Relaxed surfaces of BaXeTl2Se2 (R-3m)

Miller indices refer to the conventional cell with roughly a = 4.5 Å, c = 43.6 Å. A slab's termination, or an adsorbate's site, needn't be the most stable one. Unless it was free, the lattice is the bulk crystal's, which may come from another functional.

A (0001) slab (2 Ba, 4 Se, 4 Tl and 2 Xe atoms), relaxed in r2SCAN+rVV10:
12
Lattice="4.4846 0 0 0 7.7675 0 0 0 29.5508" pbc="T T F"
Xe 0 7.749 7.841
Tl 0 2.601 11.162
Tl 2.242 6.462 11.163
Se 0 0.005 12.811
Se 2.242 3.881 12.832
Ba 2.242 1.295 14.775
Ba 0 5.178 14.775
Se 0 2.584 16.74
Se 2.242 6.476 16.719
Tl 2.242 3.895 18.388
Tl 0 7.755 18.389
Xe 0 2.607 21.71

A (0001) slab (1 Ba, 2 Se, 2 Tl and 1 Xe atoms), relaxed in r2SCAN+rVV10 with the first 3 atoms held:
6
Lattice="4.4846 0 0 -2.2423 3.8838 0 0 0 26.2886" pbc="T T F"
Tl 0 2.589 11.162
Se 0 0 12.819
Ba 2.242 1.295 14.775
Xe 0 0 7.854
Se 0 2.589 16.728
Tl 0 0 18.394

A (0001) slab (2 Ba, 4 Se, 4 Tl and 2 Xe atoms), relaxed in r2SCAN+rVV10 with the first 7 atoms held:
12
Lattice="4.4846 0 0 -2.2423 3.8838 0 0 0 40.0395" pbc="T T F"
Se 0 0 12.819
Ba 2.242 1.295 14.775
Se 0 2.589 16.732
Tl 0 0 18.389
Xe 0 2.589 21.651
Tl 2.242 1.295 24.913
Se 0 2.589 26.57
Xe 0 0 7.854
Tl 0 2.589 11.162
Ba 0 0 28.526
Se 2.242 1.295 30.479
Tl 0 2.589 32.145
